Relaxed structures from a DFT study of an adlayer of atomic Si on Co(0001)

They can include metastable forms and reference structures, such as a clean host or a free molecule. Learned potentials proposed many of the starting structures, and made any amorphous part.

A slab (Co64Si8, net moment 97.5 μB), relaxed in rev-vdW-DF2 with the first 32 atoms held:
72
Lattice="9.913 0 0 -4.9565 8.5849 0 0 0 20" pbc="T T F"
Co 0 1.431 6
Co 2.478 1.431 6
Co 4.957 1.431 6
Co 7.435 1.431 6
Co -1.239 3.577 6
Co 1.239 3.577 6
Co 3.717 3.577 6
Co 6.196 3.577 6
Co -2.478 5.723 6
Co 0 5.723 6
Co 2.478 5.723 6
Co 4.957 5.723 6
Co -3.717 7.87 6
Co -1.239 7.87 6
Co 1.239 7.87 6
Co 3.717 7.87 6
Co 1.239 0.715 8.001
Co 3.717 0.715 8.001
Co 6.196 0.715 8.001
Co 8.674 0.715 8.001
Co 0 2.862 8.001
Co 2.478 2.862 8.001
Co 4.957 2.862 8.001
Co 7.435 2.862 8.001
Co -1.239 5.008 8.001
Co 1.239 5.008 8.001
Co 3.717 5.008 8.001
Co 6.196 5.008 8.001
Co -2.478 7.154 8.001
Co 0 7.154 8.001
Co 2.478 7.154 8.001
Co 4.957 7.154 8.001
Co 0.004 1.434 10.029
Co 2.477 1.438 10.03
Co 4.947 1.435 9.963
Co 7.447 1.436 9.964
Co -1.224 3.592 10.036
Co 1.241 3.589 10.024
Co 3.706 3.594 10.036
Co 6.196 3.599 9.985
Co -3.716 7.864 10.016
Co -1.243 7.865 10.045
Co 1.241 7.863 10.007
Co 3.722 7.865 10.045
Co -2.465 5.72 10.051
Co -0.004 5.72 10.057
Co 2.486 5.72 10.057
Co 4.947 5.721 10.052
Co 6.197 0.75 11.882
Co 4.981 2.853 11.907
Co 7.412 2.857 11.905
Co 1.241 0.696 11.983
Co 3.734 0.733 11.98
Co 8.658 0.732 11.98
Co 0.019 2.867 12.007
Co 2.461 2.869 12.009
Co 1.241 5.007 11.987
Co 6.196 5.017 11.982
Co -2.502 7.13 12.021
Co 2.456 7.149 12.029
Co 4.98 7.134 12.022
Co 0.024 7.151 12.024
Co -1.238 5.022 12.098
Co 3.721 5.022 12.101
Si 6.201 2.136 13.778
Si -1.416 3.41 13.833
Si 3.896 3.41 13.834
Si 0.015 1.37 13.921
Si 2.461 1.379 13.92
Si -1.276 7.806 13.864
Si 3.753 7.805 13.867
Si 1.236 8.167 13.851

A slab (Co64Si10, net moment 97.1 μB), relaxed in rev-vdW-DF2 with the first 32 atoms held:
74
Lattice="9.913 0 0 -4.9565 8.5849 0 0 0 20" pbc="T T F"
Co 0 1.431 6
Co 2.478 1.431 6
Co 4.957 1.431 6
Co 7.435 1.431 6
Co -1.239 3.577 6
Co 1.239 3.577 6
Co 3.717 3.577 6
Co 6.196 3.577 6
Co -2.478 5.723 6
Co 0 5.723 6
Co 2.478 5.723 6
Co 4.957 5.723 6
Co -3.717 7.87 6
Co -1.239 7.87 6
Co 1.239 7.87 6
Co 3.717 7.87 6
Co 1.239 0.715 8.001
Co 3.717 0.715 8.001
Co 6.196 0.715 8.001
Co 8.674 0.715 8.001
Co 0 2.862 8.001
Co 2.478 2.862 8.001
Co 4.957 2.862 8.001
Co 7.435 2.862 8.001
Co -1.239 5.008 8.001
Co 1.239 5.008 8.001
Co 3.717 5.008 8.001
Co 6.196 5.008 8.001
Co -2.478 7.154 8.001
Co 0 7.154 8.001
Co 2.478 7.154 8.001
Co 4.957 7.154 8.001
Co 0.01 1.425 10.044
Co 2.467 1.427 10.034
Co 4.962 1.44 10.011
Co 7.444 1.429 10.044
Co -1.233 3.57 10.044
Co 1.236 3.564 10.017
Co 3.715 3.578 10.035
Co 6.201 3.574 9.996
Co -2.483 5.714 10.011
Co -0.013 5.737 10.006
Co 2.485 5.72 9.975
Co 4.955 5.725 10.035
Co -3.719 7.881 10.034
Co -1.234 7.867 10
Co 1.221 7.874 10.006
Co 3.727 7.879 10.017
Co 3.729 0.706 11.946
Co 1.236 5.03 11.895
Co -2.464 7.149 11.946
Co 2.457 7.146 11.895
Co 6.191 0.714 12.005
Co 8.7 0.71 12.043
Co 0.018 2.842 12.043
Co 2.47 2.856 12.03
Co 4.973 2.871 11.984
Co 7.429 2.865 12.007
Co -1.24 5.012 12.005
Co 3.698 5.019 12.004
Co 6.196 4.989 11.984
Co -0.005 7.157 12.04
Co 4.957 7.164 12.03
Co 1.256 0.706 12.073
Si 1.335 6.383 13.786
Si -2.27 8.464 13.843
Si 4.858 1.352 13.886
Si 7.408 1.439 13.943
Si -1.26 3.596 13.943
Si 3.77 3.563 13.944
Si 1.263 3.831 13.86
Si 4.995 5.684 13.944
Si -2.459 5.848 13.886
Si 3.51 7.722 13.86

A slab (Co64Si10, net moment 98.1 μB), relaxed in rev-vdW-DF2 with the first 32 atoms held:
74
Lattice="9.913 0 0 -4.9565 8.5849 0 0 0 20" pbc="T T F"
Co 0 1.431 6
Co 2.478 1.431 6
Co 4.957 1.431 6
Co 7.435 1.431 6
Co -1.239 3.577 6
Co 1.239 3.577 6
Co 3.717 3.577 6
Co 6.196 3.577 6
Co -2.478 5.723 6
Co 0 5.723 6
Co 2.478 5.723 6
Co 4.957 5.723 6
Co -3.717 7.87 6
Co -1.239 7.87 6
Co 1.239 7.87 6
Co 3.717 7.87 6
Co 1.239 0.715 8.001
Co 3.717 0.715 8.001
Co 6.196 0.715 8.001
Co 8.674 0.715 8.001
Co 0 2.862 8.001
Co 2.478 2.862 8.001
Co 4.957 2.862 8.001
Co 7.435 2.862 8.001
Co -1.239 5.008 8.001
Co 1.239 5.008 8.001
Co 3.717 5.008 8.001
Co 6.196 5.008 8.001
Co -2.478 7.154 8.001
Co 0 7.154 8.001
Co 2.478 7.154 8.001
Co 4.957 7.154 8.001
Co -0.001 1.431 10.04
Co 2.478 1.432 10.04
Co 4.948 1.429 10.042
Co 7.44 1.431 10.039
Co -1.237 3.573 10.039
Co 1.238 3.563 10.019
Co 3.712 3.573 10.043
Co 6.194 3.579 10.003
Co -2.482 5.732 10.042
Co -0.013 5.718 9.969
Co 2.489 5.718 9.969
Co 4.957 5.731 10.043
Co -3.718 7.868 10.041
Co -1.253 7.878 10.02
Co 1.237 7.883 9.969
Co 3.729 7.878 10.019
Co 1.238 5.032 11.883
Co 0.02 7.143 11.888
Co 2.457 7.143 11.883
Co 1.238 0.716 11.969
Co 3.702 0.709 12.05
Co 6.195 0.706 11.996
Co 8.689 0.707 12.045
Co 0.014 2.853 12.044
Co 2.464 2.852 12.05
Co 4.965 2.87 12.001
Co 7.424 2.869 11.998
Co -1.232 5.013 11.996
Co 3.705 5.015 12.002
Co 6.193 4.997 12.002
Co -2.481 7.17 12.05
Co 4.958 7.171 12.05
Si 1.242 6.437 13.778
Si 1.237 3.893 13.876
Si -0.973 7.716 13.879
Si 3.443 7.714 13.876
Si 4.958 1.447 13.955
Si 7.437 1.45 13.953
Si -1.253 3.566 13.954
Si 3.732 3.571 13.958
Si -2.492 5.713 13.955
Si 4.969 5.713 13.959

A slab (Co64Si10, net moment 97.2 μB), relaxed in rev-vdW-DF2 with the first 32 atoms held:
74
Lattice="9.913 0 0 -4.9565 8.5849 0 0 0 20" pbc="T T F"
Co 0 1.431 6
Co 2.478 1.431 6
Co 4.957 1.431 6
Co 7.435 1.431 6
Co -1.239 3.577 6
Co 1.239 3.577 6
Co 3.717 3.577 6
Co 6.196 3.577 6
Co -2.478 5.723 6
Co 0 5.723 6
Co 2.478 5.723 6
Co 4.957 5.723 6
Co -3.717 7.87 6
Co -1.239 7.87 6
Co 1.239 7.87 6
Co 3.717 7.87 6
Co 1.239 0.715 8.001
Co 3.717 0.715 8.001
Co 6.196 0.715 8.001
Co 8.674 0.715 8.001
Co 0 2.862 8.001
Co 2.478 2.862 8.001
Co 4.957 2.862 8.001
Co 7.435 2.862 8.001
Co -1.239 5.008 8.001
Co 1.239 5.008 8.001
Co 3.717 5.008 8.001
Co 6.196 5.008 8.001
Co -2.478 7.154 8.001
Co 0 7.154 8.001
Co 2.478 7.154 8.001
Co 4.957 7.154 8.001
Co 2.458 1.417 10.026
Co 4.962 1.444 9.999
Co 7.442 1.429 10.05
Co -1.223 3.57 10.028
Co 1.233 3.555 10.015
Co 3.715 3.581 10.017
Co 6.207 3.575 10.001
Co -2.471 5.726 10.012
Co -0.008 5.73 10.007
Co 2.483 5.726 9.976
Co 4.947 5.737 10.018
Co -1.245 7.861 10.015
Co 1.228 7.879 9.991
Co 0.004 1.426 10.071
Co -3.725 7.873 10.057
Co 3.725 7.88 10.05
Co 3.732 0.714 11.924
Co 1.245 5.008 11.894
Co 6.201 5.019 11.928
Co 2.436 7.145 11.924
Co 6.178 0.713 12
Co 2.485 2.849 11.982
Co 4.966 2.879 11.97
Co 7.455 2.883 11.997
Co -1.235 5.006 11.993
Co 3.7 5.012 11.98
Co -2.47 7.154 12.001
Co 0.007 7.151 11.993
Co 1.242 0.707 12.084
Co 8.677 0.718 12.091
Co 0.005 2.849 12.079
Co 4.949 7.157 12.084
Si 1.289 3.754 13.848
Si 1.324 6.303 13.83
Si 2.663 0.04 13.87
Si 4.823 1.395 13.874
Si 7.341 1.57 13.912
Si 3.728 3.571 13.935
Si 7.326 4.315 13.862
Si 5.076 5.596 13.891
Si -1.183 6.398 13.93
Si 3.479 7.725 13.897

A slab (Co64Si10, net moment 97.9 μB), relaxed in rev-vdW-DF2 with the first 32 atoms held:
74
Lattice="9.913 0 0 -4.9565 8.5849 0 0 0 20" pbc="T T F"
Co 0 1.431 6
Co 2.478 1.431 6
Co 4.957 1.431 6
Co 7.435 1.431 6
Co -1.239 3.577 6
Co 1.239 3.577 6
Co 3.717 3.577 6
Co 6.196 3.577 6
Co -2.478 5.723 6
Co 0 5.723 6
Co 2.478 5.723 6
Co 4.957 5.723 6
Co -3.717 7.87 6
Co -1.239 7.87 6
Co 1.239 7.87 6
Co 3.717 7.87 6
Co 1.239 0.715 8.001
Co 3.717 0.715 8.001
Co 6.196 0.715 8.001
Co 8.674 0.715 8.001
Co 0 2.862 8.001
Co 2.478 2.862 8.001
Co 4.957 2.862 8.001
Co 7.435 2.862 8.001
Co -1.239 5.008 8.001
Co 1.239 5.008 8.001
Co 3.717 5.008 8.001
Co 6.196 5.008 8.001
Co -2.478 7.154 8.001
Co 0 7.154 8.001
Co 2.478 7.154 8.001
Co 4.957 7.154 8.001
Co 2.477 5.724 9.927
Co 2.477 1.429 10.029
Co 7.435 1.43 10.034
Co -1.238 3.578 10.034
Co 1.231 3.559 10.014
Co 3.722 3.559 10.014
Co 6.192 3.579 10.034
Co -0.021 5.727 10.014
Co 4.974 5.728 10.014
Co -3.716 7.871 10.029
Co -1.242 7.871 10.03
Co 1.226 7.886 10.014
Co 3.729 7.886 10.014
Co -0.006 1.435 10.058
Co 4.962 1.435 10.057
Co -2.479 5.717 10.057
Co 1.263 5.024 11.882
Co 3.69 5.024 11.886
Co 2.476 7.126 11.882
Co 1.236 0.717 12.005
Co 3.716 0.716 12.007
Co 6.213 0.715 12.046
Co 8.651 0.716 12.044
Co -0.012 2.881 12.044
Co 2.476 2.856 11.992
Co 4.963 2.88 12.043
Co 7.433 2.863 11.974
Co -1.231 4.993 12.046
Co 6.183 4.993 12.043
Co -2.479 7.155 12.007
Co -0.007 7.158 11.994
Co 4.96 7.159 11.992
Si 2.473 5.727 13.786
Si 0.288 4.458 13.881
Si 4.673 4.456 13.882
Si 2.479 8.253 13.881
Si 0.011 0.008 13.956
Si 4.942 0.005 13.958
Si 1.238 2.133 13.956
Si 3.714 2.137 13.957
Si -3.711 6.446 13.957
Si -1.25 6.449 13.958

A slab (Co64Si12, net moment 97.3 μB), relaxed in rev-vdW-DF2 with the first 32 atoms held:
76
Lattice="9.913 0 0 -4.9565 8.5849 0 0 0 20" pbc="T T F"
Co 0 1.431 6
Co 2.478 1.431 6
Co 4.957 1.431 6
Co 7.435 1.431 6
Co -1.239 3.577 6
Co 1.239 3.577 6
Co 3.717 3.577 6
Co 6.196 3.577 6
Co -2.478 5.723 6
Co 0 5.723 6
Co 2.478 5.723 6
Co 4.957 5.723 6
Co -3.717 7.87 6
Co -1.239 7.87 6
Co 1.239 7.87 6
Co 3.717 7.87 6
Co 1.239 0.715 8.001
Co 3.717 0.715 8.001
Co 6.196 0.715 8.001
Co 8.674 0.715 8.001
Co 0 2.862 8.001
Co 2.478 2.862 8.001
Co 4.957 2.862 8.001
Co 7.435 2.862 8.001
Co -1.239 5.008 8.001
Co 1.239 5.008 8.001
Co 3.717 5.008 8.001
Co 6.196 5.008 8.001
Co -2.478 7.154 8.001
Co 0 7.154 8.001
Co 2.478 7.154 8.001
Co 4.957 7.154 8.001
Co 2.451 1.415 10.026
Co 4.961 1.431 10.023
Co 7.428 1.428 10.05
Co -1.237 3.572 9.994
Co 1.248 3.561 9.986
Co 3.718 3.577 10.023
Co 6.197 3.567 9.982
Co -2.471 5.729 9.992
Co -0.005 5.731 9.999
Co 2.482 5.723 9.977
Co 4.936 5.745 10.008
Co -1.254 7.864 10.019
Co 1.225 7.889 10.017
Co 3.714 7.88 10.049
Co 0.007 1.418 10.067
Co -3.745 7.877 10.096
Co 3.711 0.716 11.943
Co 1.241 4.997 11.895
Co 6.191 5.014 11.875
Co 2.431 7.127 11.93
Co 2.486 2.848 11.981
Co 0.019 2.892 11.978
Co 4.963 2.878 11.968
Co 7.439 2.896 11.964
Co -1.237 5.006 11.961
Co 3.706 5.008 11.993
Co -2.479 7.13 11.998
Co -0.012 7.15 11.986
Co 6.186 0.722 12.108
Co 8.656 0.747 12.062
Co 1.243 0.699 12.217
Co 4.891 7.146 12.165
Si 7.32 4.347 13.822
Si 1.26 6.243 13.85
Si 4.786 1.445 13.921
Si 1.342 3.769 13.878
Si 5.189 5.535 13.887
Si -0.11 1.814 14.011
Si 7.304 1.782 14.031
Si 3.732 3.596 13.956
Si -1.143 6.303 13.951
Si 2.987 7.978 13.957
Si -2.095 8.49 13.953
Si -4.463 8.047 14.277

A slab (Co64Si12, net moment 97.8 μB), relaxed in rev-vdW-DF2 with the first 32 atoms held:
76
Lattice="9.913 0 0 -4.9565 8.5849 0 0 0 20" pbc="T T F"
Co 0 1.431 6
Co 2.478 1.431 6
Co 4.957 1.431 6
Co 7.435 1.431 6
Co -1.239 3.577 6
Co 1.239 3.577 6
Co 3.717 3.577 6
Co 6.196 3.577 6
Co -2.478 5.723 6
Co 0 5.723 6
Co 2.478 5.723 6
Co 4.957 5.723 6
Co -3.717 7.87 6
Co -1.239 7.87 6
Co 1.239 7.87 6
Co 3.717 7.87 6
Co 1.239 0.715 8.001
Co 3.717 0.715 8.001
Co 6.196 0.715 8.001
Co 8.674 0.715 8.001
Co 0 2.862 8.001
Co 2.478 2.862 8.001
Co 4.957 2.862 8.001
Co 7.435 2.862 8.001
Co -1.239 5.008 8.001
Co 1.239 5.008 8.001
Co 3.717 5.008 8.001
Co 6.196 5.008 8.001
Co -2.478 7.154 8.001
Co 0 7.154 8.001
Co 2.478 7.154 8.001
Co 4.957 7.154 8.001
Co -0.006 1.435 10.047
Co 2.465 1.432 9.983
Co 4.978 1.435 10.01
Co 7.435 1.427 10.049
Co -1.222 3.578 10.013
Co 1.231 3.572 10.025
Co 3.71 3.575 10.023
Co 6.187 3.572 9.977
Co -2.474 5.721 9.998
Co -0.001 5.738 10.023
Co 4.931 5.721 9.987
Co 2.471 5.753 10.028
Co -3.728 7.866 9.995
Co -1.242 7.858 9.992
Co 1.252 7.889 10.096
Co 3.699 7.869 10.067
Co 3.717 0.711 11.875
Co 7.427 2.915 11.928
Co 6.179 5.008 11.897
Co 1.257 0.693 11.965
Co 2.481 2.845 11.972
Co 4.953 2.868 11.993
Co -1.248 5.015 11.981
Co 1.236 5.009 11.954
Co 3.696 5.004 11.979
Co -2.489 7.149 11.96
Co 4.966 7.119 11.978
Co -0.026 7.164 12.001
Co 8.702 0.714 12.061
Co 0.005 2.865 12.087
Co 6.217 0.773 12.186
Co 2.454 7.159 12.194
Si 2.575 0.069 13.82
Si 4.66 1.323 13.887
Si 1.312 3.697 13.931
Si 7.248 4.371 13.854
Si 5.057 5.53 13.88
Si 0.345 1.377 14.028
Si 7.846 1.986 13.956
Si 3.705 3.557 13.956
Si 0.953 6.148 13.966
Si -1.413 6.413 13.951
Si 4.106 7.784 14.013
Si 1.762 8.39 14.284

A slab (Co64Si12, net moment 97.8 μB), relaxed in rev-vdW-DF2 with the first 32 atoms held:
76
Lattice="9.913 0 0 -4.9565 8.5849 0 0 0 20" pbc="T T F"
Co 0 1.431 6
Co 2.478 1.431 6
Co 4.957 1.431 6
Co 7.435 1.431 6
Co -1.239 3.577 6
Co 1.239 3.577 6
Co 3.717 3.577 6
Co 6.196 3.577 6
Co -2.478 5.723 6
Co 0 5.723 6
Co 2.478 5.723 6
Co 4.957 5.723 6
Co -3.717 7.87 6
Co -1.239 7.87 6
Co 1.239 7.87 6
Co 3.717 7.87 6
Co 1.239 0.715 8.001
Co 3.717 0.715 8.001
Co 6.196 0.715 8.001
Co 8.674 0.715 8.001
Co 0 2.862 8.001
Co 2.478 2.862 8.001
Co 4.957 2.862 8.001
Co 7.435 2.862 8.001
Co -1.239 5.008 8.001
Co 1.239 5.008 8.001
Co 3.717 5.008 8.001
Co 6.196 5.008 8.001
Co -2.478 7.154 8.001
Co 0 7.154 8.001
Co 2.478 7.154 8.001
Co 4.957 7.154 8.001
Co 2.472 1.434 10.047
Co 4.943 1.432 9.983
Co 7.456 1.434 10.011
Co -1.249 3.571 9.977
Co 1.255 3.578 10.012
Co 3.709 3.571 10.024
Co 6.188 3.574 10.023
Co -2.504 5.721 9.987
Co 0.004 5.72 9.998
Co 2.477 5.737 10.023
Co 4.949 5.752 10.028
Co -1.25 7.866 9.995
Co 1.235 7.858 9.992
Co -0.001 1.426 10.05
Co -3.736 7.868 10.067
Co 3.73 7.888 10.096
Co 6.195 0.71 11.876
Co -0.008 2.914 11.927
Co -1.257 5.008 11.897
Co 3.735 0.692 11.966
Co 4.959 2.845 11.971
Co 7.432 2.867 11.994
Co 1.229 5.014 11.981
Co 3.714 5.009 11.954
Co 6.174 5.003 11.979
Co -2.469 7.118 11.979
Co -0.011 7.148 11.96
Co 2.452 7.164 12.001
Co 1.267 0.713 12.059
Co 2.483 2.864 12.085
Co 8.696 0.773 12.193
Co 4.931 7.158 12.198
Si 5.049 0.066 13.821
Si 7.135 1.32 13.889
Si 3.788 3.694 13.931
Si -0.189 4.368 13.853
Si -2.379 5.527 13.881
Si 2.816 1.375 14.027
Si 0.404 1.981 13.953
Si 6.182 3.554 13.957
Si 3.429 6.144 13.966
Si 1.063 6.41 13.951
Si -3.337 7.779 14.01
Si 4.231 8.389 14.294

A slab (Co64Si12, net moment 97.5 μB), relaxed in rev-vdW-DF2 with the first 32 atoms held:
76
Lattice="9.913 0 0 -4.9565 8.5849 0 0 0 20" pbc="T T F"
Co 0 1.431 6
Co 2.478 1.431 6
Co 4.957 1.431 6
Co 7.435 1.431 6
Co -1.239 3.577 6
Co 1.239 3.577 6
Co 3.717 3.577 6
Co 6.196 3.577 6
Co -2.478 5.723 6
Co 0 5.723 6
Co 2.478 5.723 6
Co 4.957 5.723 6
Co -3.717 7.87 6
Co -1.239 7.87 6
Co 1.239 7.87 6
Co 3.717 7.87 6
Co 1.239 0.715 8.001
Co 3.717 0.715 8.001
Co 6.196 0.715 8.001
Co 8.674 0.715 8.001
Co 0 2.862 8.001
Co 2.478 2.862 8.001
Co 4.957 2.862 8.001
Co 7.435 2.862 8.001
Co -1.239 5.008 8.001
Co 1.239 5.008 8.001
Co 3.717 5.008 8.001
Co 6.196 5.008 8.001
Co -2.478 7.154 8.001
Co 0 7.154 8.001
Co 2.478 7.154 8.001
Co 4.957 7.154 8.001
Co -0.01 1.43 9.977
Co 2.476 1.44 9.997
Co 4.944 1.438 9.991
Co 7.449 1.454 10.011
Co -1.243 3.585 10.048
Co 1.248 3.598 10.015
Co 3.726 3.573 10.022
Co 0 5.719 10.046
Co 2.467 5.725 10.026
Co 4.977 5.707 10.029
Co -3.735 7.854 9.987
Co -1.25 7.865 9.99
Co 1.232 7.862 9.98
Co 3.709 7.868 10.024
Co 6.217 3.584 10.094
Co -2.495 5.712 10.068
Co 1.228 0.705 11.894
Co 6.191 0.723 11.872
Co 0.039 2.833 11.928
Co 3.701 0.712 11.958
Co 8.678 0.717 11.996
Co 4.95 2.839 11.998
Co 2.48 2.857 11.981
Co 3.715 5.009 11.954
Co 4.938 7.141 11.982
Co -2.505 7.186 11.982
Co -0.011 7.189 11.952
Co 2.462 7.17 11.973
Co -1.231 5.042 12.057
Co 1.239 5.014 12.101
Co 7.496 2.862 12.182
Co 6.181 4.985 12.209
Si 5.06 0.046 13.814
Si 7.182 1.24 13.887
Si 1.207 1.949 13.851
Si 3.606 2.013 13.948
Si -0.555 3.676 13.946
Si 2.62 5.734 13.931
Si -3.839 8.065 13.881
Si 4.556 4.192 13.966
Si -2.388 6.087 14.009
Si 0.103 6.079 14.016
Si 3.684 7.875 13.959
Si 6.905 3.747 14.297

A slab (Co64Si14, net moment 92.9 μB), relaxed in rev-vdW-DF2 with the first 32 atoms held:
78
Lattice="9.913 0 0 -4.9565 8.5849 0 0 0 20" pbc="T T F"
Co 0 1.431 6
Co 2.478 1.431 6
Co 4.957 1.431 6
Co 7.435 1.431 6
Co -1.239 3.577 6
Co 1.239 3.577 6
Co 3.717 3.577 6
Co 6.196 3.577 6
Co -2.478 5.723 6
Co 0 5.723 6
Co 2.478 5.723 6
Co 4.957 5.723 6
Co -3.717 7.87 6
Co -1.239 7.87 6
Co 1.239 7.87 6
Co 3.717 7.87 6
Co 1.239 0.715 8.001
Co 3.717 0.715 8.001
Co 6.196 0.715 8.001
Co 8.674 0.715 8.001
Co 0 2.862 8.001
Co 2.478 2.862 8.001
Co 4.957 2.862 8.001
Co 7.435 2.862 8.001
Co -1.239 5.008 8.001
Co 1.239 5.008 8.001
Co 3.717 5.008 8.001
Co 6.196 5.008 8.001
Co -2.478 7.154 8.001
Co 0 7.154 8.001
Co 2.478 7.154 8.001
Co 4.957 7.154 8.001
Co -0.008 1.429 10.04
Co 2.473 1.416 9.992
Co 4.955 1.429 10.039
Co -1.251 3.578 10.037
Co 1.221 3.573 9.952
Co 3.726 3.572 9.951
Co 6.195 3.577 10.038
Co -2.485 5.721 10.031
Co -0.021 5.735 9.991
Co 2.473 5.741 9.953
Co 4.966 5.736 9.992
Co -3.725 7.875 10.035
Co -1.241 7.875 10.031
Co 1.234 7.878 10.037
Co 3.718 7.878 10.041
Co 7.431 1.433 10.062
Co 2.473 2.887 11.852
Co 1.249 5.003 11.861
Co 3.693 4.999 11.853
Co 3.697 0.728 12.047
Co 0.015 2.878 11.988
Co 4.93 2.872 11.99
Co -1.228 5.019 12.041
Co 6.171 5.014 12.043
Co 0.001 7.138 12.039
Co 2.478 7.133 11.987
Co -2.48 7.155 12.007
Co 1.251 0.732 12.05
Co 6.181 0.71 12.075
Co 8.684 0.711 12.081
Co 7.43 2.878 12.075
Co 4.954 7.136 12.053
Si 2.466 4.3 13.716
Si 2.478 1.858 13.902
Si 0.327 5.535 13.906
Si 4.589 5.51 13.903
Si 7.437 1.43 13.982
Si 0.069 1.51 13.974
Si 4.882 1.472 13.982
Si -1.167 3.617 13.975
Si 6.098 3.595 13.977
Si -2.505 5.73 13.977
Si -1.238 7.844 13.982
Si 1.27 7.78 13.971
Si 3.711 7.777 13.978
Si -3.699 7.886 13.972

A slab (Co64Si14, net moment 96.2 μB), relaxed in rev-vdW-DF2 with the first 32 atoms held:
78
Lattice="9.913 0 0 -4.9565 8.5849 0 0 0 20" pbc="T T F"
Co 0 1.431 6
Co 2.478 1.431 6
Co 4.957 1.431 6
Co 7.435 1.431 6
Co -1.239 3.577 6
Co 1.239 3.577 6
Co 3.717 3.577 6
Co 6.196 3.577 6
Co -2.478 5.723 6
Co 0 5.723 6
Co 2.478 5.723 6
Co 4.957 5.723 6
Co -3.717 7.87 6
Co -1.239 7.87 6
Co 1.239 7.87 6
Co 3.717 7.87 6
Co 1.239 0.715 8.001
Co 3.717 0.715 8.001
Co 6.196 0.715 8.001
Co 8.674 0.715 8.001
Co 0 2.862 8.001
Co 2.478 2.862 8.001
Co 4.957 2.862 8.001
Co 7.435 2.862 8.001
Co -1.239 5.008 8.001
Co 1.239 5.008 8.001
Co 3.717 5.008 8.001
Co 6.196 5.008 8.001
Co -2.478 7.154 8.001
Co 0 7.154 8.001
Co 2.478 7.154 8.001
Co 4.957 7.154 8.001
Co 0.005 1.446 9.988
Co 4.959 1.433 10.017
Co 7.421 1.436 9.997
Co 2.484 1.456 10.026
Co -1.233 3.573 10.013
Co 6.192 3.606 10.045
Co -2.507 5.731 10.046
Co 0.006 5.709 9.993
Co 2.476 5.703 9.988
Co -3.718 7.864 10.039
Co -1.262 7.867 9.997
Co 1.233 7.886 9.966
Co 3.744 7.86 9.962
Co 1.254 3.565 10.089
Co 3.701 3.561 10.052
Co 4.977 5.721 10.066
Co 2.467 7.173 11.845
Co 1.241 0.743 11.937
Co 8.661 0.709 11.884
Co -1.248 5.009 11.93
Co 0.02 7.166 11.887
Co 3.723 0.707 11.951
Co 6.202 0.708 11.98
Co 4.961 2.849 11.974
Co 7.444 2.849 11.963
Co 1.236 5.043 12.047
Co 3.715 4.997 11.961
Co -0.028 2.847 12.059
Co -2.452 7.175 12.105
Co 4.929 7.179 12.079
Co 2.499 2.845 12.322
Co 6.201 4.98 12.311
Si -0.112 4.355 13.843
Si 1.284 6.82 13.823
Si 3.376 8.02 13.82
Si 4.128 1.844 13.937
Si 8.39 1.861 13.9
Si 6.238 3.084 13.94
Si 4.652 5.842 13.944
Si -3.732 8.024 13.863
Si -0.881 7.969 13.892
Si 0.946 1.876 13.974
Si 2.518 4.644 13.95
Si -2.107 5.8 13.957
Si 2.531 2.818 15.46
Si 6.211 4.931 15.484

A slab (Co64Si14, net moment 93.3 μB), relaxed in rev-vdW-DF2 with the first 32 atoms held:
78
Lattice="9.913 0 0 -4.9565 8.5849 0 0 0 20" pbc="T T F"
Co 0 1.431 6
Co 2.478 1.431 6
Co 4.957 1.431 6
Co 7.435 1.431 6
Co -1.239 3.577 6
Co 1.239 3.577 6
Co 3.717 3.577 6
Co 6.196 3.577 6
Co -2.478 5.723 6
Co 0 5.723 6
Co 2.478 5.723 6
Co 4.957 5.723 6
Co -3.717 7.87 6
Co -1.239 7.87 6
Co 1.239 7.87 6
Co 3.717 7.87 6
Co 1.239 0.715 8.001
Co 3.717 0.715 8.001
Co 6.196 0.715 8.001
Co 8.674 0.715 8.001
Co 0 2.862 8.001
Co 2.478 2.862 8.001
Co 4.957 2.862 8.001
Co 7.435 2.862 8.001
Co -1.239 5.008 8.001
Co 1.239 5.008 8.001
Co 3.717 5.008 8.001
Co 6.196 5.008 8.001
Co -2.478 7.154 8.001
Co 0 7.154 8.001
Co 2.478 7.154 8.001
Co 4.957 7.154 8.001
Co 6.194 3.578 9.918
Co -0.005 1.433 10.022
Co 2.472 1.434 10.025
Co 4.944 1.413 9.987
Co 7.431 1.414 9.985
Co -1.227 3.586 9.986
Co 1.234 3.579 10.049
Co 3.695 3.587 9.987
Co -2.467 5.74 9.986
Co 4.939 5.74 9.988
Co -3.721 7.874 10.025
Co 3.714 7.871 10.049
Co 0 5.73 10.051
Co 2.469 5.729 10.052
Co -1.247 7.875 10.052
Co 1.232 7.866 10.051
Co 4.974 2.877 11.851
Co 7.416 2.871 11.863
Co 6.192 4.984 11.85
Co 1.231 0.72 12.01
Co 3.719 0.743 12.046
Co 6.186 0.736 11.987
Co 8.655 0.738 12.031
Co -0.027 2.861 12.033
Co 2.499 2.868 12.039
Co -1.259 5 11.988
Co 3.729 5.006 11.991
Co -2.499 7.134 12.043
Co 4.966 7.138 12.042
Co 1.234 5.005 12.08
Co -0.013 7.161 12.085
Co 2.477 7.16 12.081
Si 6.202 3.571 13.716
Si 8.335 2.338 13.91
Si 4.083 2.371 13.903
Si 6.19 6.004 13.903
Si -0.017 0.044 13.99
Si 4.943 0.093 13.982
Si 7.387 0.087 13.975
Si 1.25 2.145 13.986
Si -0.08 4.262 13.978
Si 2.561 4.283 13.986
Si -1.314 6.372 13.979
Si 1.223 6.446 14.012
Si 3.785 6.41 13.992
Si -2.511 8.575 13.973
